TaAg3Pt5 (Imm2)

This crystal was built from TaPt8 (I4/mmm; itself a constructed crystal) by replacing 37.5% of the Pt by Ag in an ordered pattern.

How was it computed?
VASP relaxed the cell in PBEsol, with PBE PAW potentials (Ag, Ta_pv, Pt), a 450 eV cutoff, Gaussian smearing of 0.1 eV. A copy was also relaxed with the machine-learned potential PET-OMAD-S.

Computing times, on virtual CPUs of a shared Intel Xeon server
Method | k-points | One run
PBEsol (VASP) | 9×9×9 | 2.9 min on 2 CPUs
PET-OMAD-S | n/a | under 1 s on 1 CPU
One run is the wall time to compute the 9-atom cell from scratch, at fixed geometry with those k-points, plus any analysis of its bands, orbitals and charges, which differs between methods.

The density of states is a broadened average over interpolated bands, and can be 20% or more from the value at the Fermi level itself.

Where are the atoms?
The crystal is orthorhombic (Imm2). Its primitive cell in extended XYZ format, in Å:
9
Lattice="-4.17 4.2039 2.0057 4.17 -4.2039 2.0057 4.17 4.2039 -2.0057" pbc="T T T"
Ta 0 8.335 0
Pt 2.827 2.896 0
Pt 1.343 -1.308 2.006
Pt -1.442 4.199 2.006
Pt 1.442 4.199 2.006
Pt 0 2.702 0
Ag 1.406 1.436 2.006
Ag -1.406 1.436 2.006
Ag 0 5.532 0

What does the calculation predict?
Method | Formation energy (eV/atom) | Volume per atom (Å³) | Bulk modulus (GPa) | Density of states within 0.4 eV of E_F (states/eV per atom)
PBEsol | −0.219 | 15.63 | n/a | 0.34
PET-OMAD-S | −0.206 | 15.61 | 205 | n/a

It has no band gap in PBEsol, and the states at the Fermi level are mainly Pt d.

What is known of its stability?
At 0 K, PET-OMAD-S finds no imaginary vibration in a supercell of 72 atoms.